Relaxed surfaces of CsK3Mg4F12 (Cmcm)

Miller indices refer to the conventional cell with roughly a = 4.0 Å, b = 66.8 Å, c = 4.0 Å. A slab's termination, or an adsorbate's site, needn't be the most stable one. Unless it was free, the lattice is the bulk crystal's, which may come from another functional.

A (010) slab (2 Cs, 24 F, 6 K and 8 Mg atoms), relaxed in r2SCAN+rVV10:
40
Lattice="3.9712 0 0 0 4.0055 0 0 0 46.8923" pbc="T T F"
Cs 0 3.004 8.185
F 1.986 1.001 8.508
F 0 1.001 10.501
Mg 1.986 1.001 10.495
F 1.986 3.004 10.501
F 1.986 1.001 12.47
K 0 3.004 12.471
F 0 1.001 14.445
Mg 1.986 1.001 14.445
F 1.986 3.004 14.446
F 1.986 1.001 16.419
K 0 3.004 16.422
F 0 1.001 18.391
Mg 1.986 1.001 18.392
F 1.986 3.004 18.403
F 1.986 1.001 20.366
K 0 3.004 20.391
F 0 1.001 22.205
Mg 1.986 1.001 22.324
F 1.986 3.004 22.54
F 1.986 1.001 24.352
Mg 1.986 3.004 24.568
F 0 3.004 24.688
K 0 1.001 26.502
F 1.986 3.004 26.526
F 1.986 1.001 28.49
F 0 3.004 28.501
Mg 1.986 3.004 28.5
K 0 1.001 30.47
F 1.986 3.004 30.473
F 1.986 1.001 32.446
F 0 3.004 32.447
Mg 1.986 3.004 32.447
K 0 1.001 34.421
F 1.986 3.004 34.422
F 1.986 1.001 36.391
F 0 3.004 36.391
Mg 1.986 3.004 36.397
F 1.986 3.004 38.385
Cs 0 1.001 38.707

A (001) slab (6 Cs, 72 F, 18 K and 24 Mg atoms), relaxed in r2SCAN+rVV10:
120
Lattice="3.9712 0 0 -1.9856 33.4111 0 0 0 26.3937" pbc="T T F"
Cs 0 18.322 7.779
F 1.986 1.229 7.996
F 0 14.785 8.041
F 1.986 20.511 8.004
F 1.986 24.425 8.102
F 1.986 28.447 8.131
Mg 0 1.176 8.246
K 0 22.483 8.17
K 0 26.441 8.196
K 0 30.483 8.232
F 1.986 32.607 8.23
F 0 3.134 8.327
F 1.986 5.086 8.312
F 0 7.044 8.303
F 0 10.925 8.265
F 1.986 12.835 8.278
Mg 0 5.096 8.426
Mg 0 8.994 8.446
F 1.986 8.981 8.362
Mg 0 12.878 8.351
F 1.986 18.402 9.856
Cs 1.986 15.24 10.042
F 0 20.418 10.007
Mg 1.986 20.411 10.001
F 1.986 22.405 10.076
F 0 24.408 10.089
Mg 1.986 24.407 10.068
F 1.986 26.404 10.097
F 0 28.397 10.119
Mg 1.986 28.399 10.092
F 0 0.986 10.225
K 1.986 3.076 10.234
F 1.986 30.387 10.151
F 0 32.23 10.212
Mg 1.986 32.352 10.184
K 1.986 7.055 10.326
K 1.986 11.001 10.308
F 0 12.934 10.321
F 0 5.091 10.359
F 0 9.023 10.388
F 1.986 20.362 12.024
F 1.986 24.385 12.05
Cs 0 18.11 12.053
K 0 22.372 12.07
K 0 26.379 12.083
F 1.986 28.378 12.084
K 0 30.364 12.144
Mg 0 1.147 12.232
F 1.986 1.262 12.22
F 1.986 32.534 12.18
F 0 3.1 12.283
Mg 0 5.077 12.335
F 1.986 5.075 12.32
Mg 0 13.023 12.326
F 1.986 12.995 12.34
F 0 15.01 12.256
F 0 7.055 12.351
Mg 0 9.043 12.368
F 1.986 9.039 12.356
F 0 11.029 12.369
F 1.986 22.382 14.025
F 0 24.372 14.037
Mg 1.986 24.368 14.025
F 1.986 26.356 14.042
F 1.986 18.401 14.137
F 0 20.416 14.054
Mg 1.986 20.388 14.068
F 0 28.336 14.073
Mg 1.986 28.335 14.059
F 1.986 30.311 14.111
F 0 0.877 14.213
K 1.986 3.047 14.249
F 0 32.149 14.174
Mg 1.986 32.264 14.161
F 0 5.033 14.31
K 1.986 7.033 14.311
F 0 9.026 14.344
K 1.986 11.039 14.323
Cs 1.986 15.302 14.341
F 0 13.049 14.37
F 1.986 24.388 16.005
F 1.986 28.32 16.035
F 1.986 20.477 16.072
K 0 22.41 16.086
K 0 26.356 16.068
Mg 0 1.059 16.21
F 1.986 1.181 16.182
F 0 3.024 16.243
K 0 30.336 16.16
F 1.986 32.425 16.169
Mg 0 5.012 16.302
F 1.986 5.014 16.275
F 0 7.007 16.297
Mg 0 9.004 16.326
F 1.986 9.003 16.305
F 0 11.006 16.317
Mg 0 13 16.392
F 1.986 12.993 16.387
Cs 0 18.171 16.352
F 0 15.009 16.538
Mg 1.986 24.417 17.948
Mg 1.986 20.533 18.042
F 0 24.43 18.032
Mg 1.986 28.315 17.968
F 0 20.576 18.116
F 1.986 22.486 18.129
F 1.986 26.367 18.091
F 0 28.325 18.082
F 1.986 30.277 18.067
Mg 1.986 32.235 18.148
F 0 0.804 18.163
K 1.986 2.928 18.162
K 1.986 6.97 18.197
K 1.986 10.928 18.224
F 0 4.965 18.263
F 0 8.986 18.291
F 0 12.9 18.389
F 1.986 18.627 18.352
F 0 32.183 18.398
Cs 1.986 15.089 18.615

A (110) slab (6 Cs, 72 F, 18 K and 24 Mg atoms), relaxed in r2SCAN+rVV10:
120
Lattice="4.0055 0 0 0 33.4701 0 0 0 28.1252" pbc="T T F"
F 1.001 1.444 8.21
K 3.004 3.121 8.163
F 1.001 5.171 8.308
K 3.004 7.116 8.491
F 1.001 9.149 8.528
Cs 3.004 15.225 8.59
K 3.004 11.061 8.718
F 1.001 13.04 8.678
F 3.004 18.75 9.032
F 1.001 20.68 9.391
Mg 3.004 20.632 9.454
F 3.004 22.587 9.476
F 1.001 24.524 9.716
Mg 3.004 24.498 9.789
F 3.004 26.46 9.779
F 1.001 28.42 9.954
Mg 3.004 28.39 10.023
F 3.004 30.361 9.956
F 3.004 0.747 10.111
Mg 1.001 1.103 10.067
F 1.001 32.496 10.068
F 1.001 3.068 10.286
F 3.004 5.048 10.29
Mg 1.001 5.052 10.251
Mg 3.004 32.248 10.313
F 1.001 7.045 10.392
Mg 1.001 9.03 10.485
F 3.004 9.032 10.512
F 1.001 11.023 10.63
Mg 1.001 13.012 10.672
F 3.004 13.006 10.678
F 1.001 15.023 10.656
Cs 1.001 18.168 10.991
F 3.004 20.455 11.413
K 1.001 22.373 11.521
F 3.004 24.339 11.721
K 1.001 26.299 11.793
F 1.001 1.049 12.045
F 3.004 28.301 11.958
K 1.001 30.211 12.049
K 3.004 2.976 12.133
F 1.001 4.987 12.244
F 3.004 32.005 12.183
K 3.004 6.942 12.354
F 1.001 8.916 12.466
K 3.004 10.924 12.608
F 1.001 12.931 12.692
Cs 3.004 15.169 12.859
F 3.004 18.253 13.207
Mg 3.004 20.229 13.403
F 1.001 20.257 13.416
F 3.004 22.214 13.571
F 1.001 24.201 13.679
Mg 3.004 24.191 13.694
F 3.004 26.178 13.782
Mg 3.004 28.143 13.934
F 1.001 28.17 13.903
F 3.004 0.668 14.047
Mg 1.001 0.899 13.975
F 1.001 2.868 14.065
F 3.004 30.131 14.06
Mg 3.004 32.1 14.15
F 1.001 32.331 14.078
F 3.004 4.829 14.222
Mg 1.001 4.856 14.191
F 1.001 6.821 14.344
Mg 1.001 8.808 14.432
F 3.004 8.798 14.446
F 1.001 10.785 14.555
F 3.004 12.742 14.709
Mg 1.001 12.77 14.722
F 1.001 14.746 14.918
Cs 1.001 17.829 15.266
F 3.004 20.068 15.433
K 1.001 22.074 15.517
F 3.004 24.083 15.659
K 1.001 26.057 15.772
F 1.001 0.994 15.942
F 3.004 28.012 15.881
K 1.001 30.023 15.992
K 3.004 2.788 16.077
F 3.004 31.95 16.08
F 1.001 4.698 16.167
K 3.004 6.7 16.333
F 1.001 8.66 16.404
K 3.004 10.626 16.604
F 1.001 12.544 16.712
Cs 3.004 14.831 17.134
F 1.001 19.993 17.447
F 3.004 17.976 17.469
Mg 3.004 19.987 17.453
F 3.004 21.976 17.495
F 1.001 23.967 17.613
Mg 3.004 23.969 17.64
F 3.004 25.954 17.733
Mg 1.001 0.751 17.813
F 1.001 27.951 17.835
F 3.004 29.931 17.84
Mg 3.004 27.947 17.874
F 1.001 32.252 18.014
F 3.004 0.503 18.057
Mg 1.001 4.608 18.102
Mg 3.004 31.896 18.058
F 1.001 2.638 18.169
F 3.004 4.579 18.171
F 1.001 6.539 18.346
Mg 1.001 8.501 18.337
F 3.004 8.475 18.409
F 1.001 10.412 18.649
F 3.004 12.319 18.734
Mg 1.001 12.367 18.671
F 1.001 14.249 19.093
F 3.004 19.959 19.447
K 1.001 21.938 19.407
Cs 1.001 17.774 19.535
F 3.004 23.85 19.597
K 1.001 25.883 19.634
F 3.004 27.828 19.818
F 3.004 31.555 19.915
K 1.001 29.877 19.962

A (130) slab (6 Cs, 72 F, 18 K and 24 Mg atoms), relaxed in r2SCAN+rVV10:
120
Lattice="4.0055 0 0 0 33.938 0 0 0 29.4449" pbc="T T F"
F 3.004 19.739 7.833
Mg 3.004 21.505 8.492
F 1.001 21.559 8.479
F 3.004 23.413 8.771
F 1.001 1.744 9.131
K 3.004 3.405 9.3
Mg 3.004 25.237 9.344
F 1.001 25.272 9.294
Cs 1.001 18.805 9.516
F 3.004 27.166 9.587
F 1.001 5.418 9.727
F 1.001 29.065 10.037
Mg 3.004 29.028 10.09
K 3.004 7.301 10.167
F 3.004 30.976 10.276
F 3.004 20.992 10.406
F 1.001 9.317 10.49
F 1.001 33.055 10.67
K 1.001 22.881 10.778
F 3.004 0.822 10.932
Mg 1.001 1.166 10.928
K 3.004 11.138 10.924
Mg 3.004 32.786 10.887
F 1.001 13.093 11.144
F 3.004 24.79 11.236
Cs 3.004 15.185 11.285
F 1.001 3.074 11.407
Mg 1.001 5.035 11.637
K 1.001 26.72 11.568
F 3.004 5.027 11.674
F 3.004 18.476 11.836
F 1.001 6.984 12.046
F 3.004 28.668 11.997
Mg 3.004 20.443 12.309
F 1.001 20.46 12.348
K 1.001 30.539 12.338
Mg 1.001 8.926 12.413
F 3.004 8.928 12.436
F 3.004 32.291 12.707
F 1.001 10.876 12.837
F 3.004 22.402 12.78
F 1.001 0.838 12.882
Mg 1.001 12.827 13.134
F 3.004 12.832 13.127
K 3.004 2.73 13.224
F 1.001 24.364 13.151
Mg 3.004 24.357 13.159
F 1.001 14.828 13.332
F 3.004 26.312 13.52
F 1.001 4.702 13.603
Cs 1.001 17.859 13.862
Mg 3.004 28.236 13.93
F 1.001 28.265 13.905
K 3.004 6.613 13.98
F 3.004 20.017 14.316
F 3.004 30.181 14.321
F 1.001 8.553 14.355
F 1.001 32.341 14.621
K 1.001 22.023 14.657
Mg 3.004 32.111 14.67
F 3.004 0.203 14.824
Mg 1.001 0.433 14.775
K 3.004 10.521 14.788
F 1.001 2.363 15.124
F 1.001 12.526 15.129
F 3.004 23.991 15.089
Mg 1.001 4.308 15.515
F 3.004 4.279 15.539
K 1.001 25.931 15.465
Cs 3.004 14.685 15.583
F 3.004 27.842 15.842
F 1.001 6.232 15.925
F 3.004 17.716 16.113
K 1.001 29.814 16.221
Mg 1.001 8.187 16.286
F 3.004 8.18 16.294
F 1.001 19.712 16.318
Mg 3.004 19.717 16.311
F 3.004 21.668 16.608
F 3.004 31.706 16.562
F 1.001 0.253 16.738
F 1.001 10.142 16.665
F 1.001 23.615 17.009
Mg 3.004 23.618 17.031
K 3.004 2.005 17.107
Mg 1.001 12.101 17.136
F 3.004 12.084 17.097
F 1.001 3.876 17.448
F 3.004 25.56 17.399
F 1.001 14.068 17.609
F 1.001 27.517 17.771
Mg 3.004 27.509 17.808
K 3.004 5.824 17.877
F 3.004 29.47 18.038
F 1.001 7.754 18.209
Cs 1.001 17.359 18.16
F 3.004 19.451 18.301
K 1.001 21.406 18.521
Mg 3.004 31.378 18.517
F 1.001 31.721 18.513
Mg 1.001 33.696 18.558
K 3.004 9.663 18.667
F 3.004 33.427 18.775
F 1.001 11.552 19.039
F 3.004 23.226 18.955
F 1.001 1.568 19.169
K 1.001 25.243 19.278
Mg 1.001 3.516 19.355
F 3.004 3.479 19.408
F 3.004 27.125 19.718
F 1.001 5.378 19.857
Cs 3.004 13.739 19.929
Mg 1.001 7.307 20.101
K 1.001 29.139 20.145
F 3.004 7.272 20.151
F 3.004 30.8 20.314
F 1.001 9.131 20.674
Mg 1.001 11.039 20.953
F 3.004 10.985 20.966
F 1.001 12.805 21.612

A (021) slab (6 Cs, 72 F, 18 K and 24 Mg atoms), relaxed in r2SCAN+rVV10:
120
Lattice="3.9712 0 0 -1.9856 33.6504 0 0 0 29.8802" pbc="T T F"
F 0 14.26 7.86
F 1.986 12.402 8.394
Mg 0 12.455 8.412
F 0 10.533 8.586
F 1.986 8.643 8.965
Mg 0 8.668 9.028
F 0 6.73 9.142
F 1.986 4.804 9.423
Mg 0 4.831 9.525
F 1.986 0.953 9.613
Cs 1.986 15.09 9.607
F 0 2.882 9.687
Mg 0 0.94 9.866
F 1.986 32.632 10.129
F 0 12.851 10.357
K 0 30.565 10.408
K 1.986 10.927 10.608
F 1.986 28.53 10.592
F 0 8.989 10.95
K 0 26.575 10.926
K 1.986 7.032 11.148
F 1.986 24.556 11.116
F 0 5.099 11.443
K 0 22.689 11.437
Cs 0 18.613 11.548
F 1.986 20.722 11.533
K 1.986 3.092 11.586
F 0 1.038 11.857
F 0 15.268 11.946
F 0 32.555 12.143
Mg 1.986 32.666 12.1
Mg 0 13.271 12.294
F 1.986 13.255 12.339
F 1.986 30.723 12.333
Mg 1.986 28.756 12.543
F 0 11.282 12.64
F 0 28.755 12.568
F 1.986 26.785 12.818
Mg 0 9.3 12.897
F 1.986 9.3 12.892
F 0 24.813 13.083
Mg 1.986 24.815 13.067
F 0 7.328 13.153
Mg 0 5.367 13.4
F 1.986 5.364 13.388
F 1.986 22.834 13.357
F 0 20.856 13.531
Mg 1.986 20.862 13.541
F 0 3.407 13.618
F 1.986 18.846 13.611
Mg 0 1.472 13.826
F 1.986 1.579 13.799
Cs 1.986 15.765 14.005
F 1.986 33.116 14.054
F 0 13.569 14.331
K 0 30.979 14.312
K 1.986 11.54 14.541
F 1.986 29.007 14.518
K 0 27.036 14.792
F 0 9.547 14.853
F 1.986 25.057 15.027
K 1.986 7.568 15.088
K 0 23.064 15.34
F 0 5.597 15.362
F 1.986 21.035 15.55
K 1.986 3.625 15.569
F 0 1.488 15.826
Cs 0 18.839 15.875
F 0 33.024 16.081
Mg 1.986 33.132 16.054
Mg 0 13.742 16.339
F 1.986 13.748 16.349
F 0 15.758 16.27
F 1.986 31.197 16.262
F 0 11.77 16.524
F 0 29.24 16.492
Mg 1.986 29.237 16.481
F 1.986 27.276 16.727
Mg 0 9.789 16.813
F 1.986 9.791 16.797
F 0 25.304 16.988
Mg 1.986 25.304 16.983
F 0 7.818 17.062
F 1.986 23.322 17.24
Mg 0 5.848 17.337
F 1.986 5.849 17.312
F 0 3.881 17.547
F 0 21.349 17.541
Mg 1.986 21.333 17.587
F 1.986 2.049 17.737
Mg 0 1.938 17.78
F 1.986 19.336 17.934
F 1.986 33.566 18.023
F 0 13.882 18.347
Cs 1.986 15.991 18.332
K 0 31.512 18.295
K 1.986 11.915 18.443
F 1.986 29.504 18.437
K 0 27.572 18.732
F 0 10.048 18.764
F 1.986 25.615 18.93
K 1.986 8.029 18.954
F 0 6.073 19.288
K 0 23.677 19.272
K 1.986 4.039 19.472
F 1.986 21.752 19.523
F 0 1.972 19.752
Mg 0 0.013 20.014
F 1.986 31.721 20.193
F 1.986 0.001 20.267
Cs 0 19.514 20.273
Mg 1.986 29.773 20.355
F 0 29.8 20.458
F 1.986 27.874 20.738
Mg 1.986 25.936 20.852
F 0 25.961 20.915
F 1.986 24.071 21.294
Mg 1.986 22.149 21.468
F 0 22.202 21.486
F 1.986 20.344 22.02
